Relaxed crystal structures

Ta2Nb2Ge2C3 (P-3m1), relaxed in r2SCAN:
{"group": "P-3m1", "cell": {"a": 3.155, "c": 13.863}, "sites": [["C", "1a", 0, 0, 0], ["Ta", "2d", "1/3", "2/3", 0.0961], ["C", "2d", "2/3", "1/3", 0.1858], ["Nb", "2c", 0, 0, 0.2732], ["Ge", "2d", "2/3", "1/3", 0.4284]]}

Ta2Nb2C3Sb2 (P-3m1), relaxed in r2SCAN:
{"group": "P-3m1", "cell": {"a": 3.178, "c": 16.535}, "sites": [["C", "1a", 0, 0, 0], ["Ta", "2d", "1/3", "2/3", 0.08], ["C", "2d", "2/3", "1/3", 0.1548], ["Nb", "2c", 0, 0, 0.2277], ["Sb", "2d", "2/3", "1/3", 0.3728]]}

Ta2Nb2Pb2C3 (P-3m1), relaxed in r2SCAN:
{"group": "P-3m1", "cell": {"a": 3.178, "c": 16.872}, "sites": [["C", "1a", 0, 0, 0], ["Ta", "2d", "1/3", "2/3", 0.0786], ["C", "2d", "2/3", "1/3", 0.153], ["Nb", "2c", 0, 0, 0.2234], ["Pb", "2d", "2/3", "1/3", 0.3815]]}

Ta3Nb2C5 (I4/mmm), relaxed in r2SCAN:
{"group": "I4/mmm", "cell": {"a": 3.162, "c": 22.335}, "sites": [["Ta", "2a", 0, 0, 0], ["Ta", "4e", 0, 0, 0.3996], ["Nb", "4e", 0, 0, 0.2005], ["C", "2b", 0, 0, 0.5], ["C", "4e", 0, 0, 0.0995], ["C", "4e", 0, 0, 0.3006]]}

TaNbSnC (R-3m), relaxed in r2SCAN:
{"group": "R-3m", "cell": {"a": 3.184, "c": 43.587}, "sites": [["Ta", "6c", 0, 0, 0.3056], ["C", "6c", 0, 0, 0.0549], ["Nb", "6c", 0, 0, 0.4172], ["Sn", "6c", 0, 0, 0.137]]}

TaNbBC (Cmcm), relaxed in r2SCAN:
{"group": "Cmcm", "cell": {"a": 3.225, "b": 18.011, "c": 3.142}, "sites": [["Ta", "4c", 0, 0.0718, 0.25], ["Nb", "4c", 0, 0.3084, 0.25], ["B", "4c", 0, 0.4727, 0.25], ["C", "4c", 0, 0.1891, 0.25]]}

Ta2Nb5B4C4 (Immm), relaxed in r2SCAN:
{"group": "Immm", "cell": {"a": 3.217, "b": 3.143, "c": 32.29}, "sites": [["Nb", "2a", 0, 0, 0], ["Nb", "4j", 0.5, 0, 0.4185], ["Nb", "4j", 0.5, 0, 0.2856], ["Ta", "4j", 0.5, 0, 0.1475], ["B", "4i", 0, 0, 0.4716], ["B", "4j", 0.5, 0, 0.0576], ["C", "4j", 0.5, 0, 0.3525], ["C", "4j", 0.5, 0, 0.2149]]}

Ti2Ta2Nb3B4C4 (Immm), relaxed in r2SCAN:
{"group": "Immm", "cell": {"a": 3.191, "b": 3.11, "c": 32.143}, "sites": [["Nb", "2a", 0, 0, 0], ["Nb", "4j", 0.5, 0, 0.4175], ["Ti", "4j", 0.5, 0, 0.2826], ["Ta", "4j", 0.5, 0, 0.1507], ["B", "4i", 0, 0, 0.4712], ["B", "4j", 0.5, 0, 0.0581], ["C", "4j", 0.5, 0, 0.3499], ["C", "4j", 0.5, 0, 0.2162]]}

Ta2Nb3V2B4C4 (Immm), relaxed in r2SCAN:
{"group": "Immm", "cell": {"a": 3.17, "b": 3.112, "c": 31.138}, "sites": [["Nb", "2a", 0, 0, 0], ["V", "4j", 0.5, 0, 0.4204], ["Nb", "4j", 0.5, 0, 0.2874], ["Ta", "4j", 0.5, 0, 0.1424], ["B", "4i", 0, 0, 0.4704], ["B", "4j", 0.5, 0, 0.0607], ["C", "4j", 0.5, 0, 0.3571], ["C", "4j", 0.5, 0, 0.2137]]}
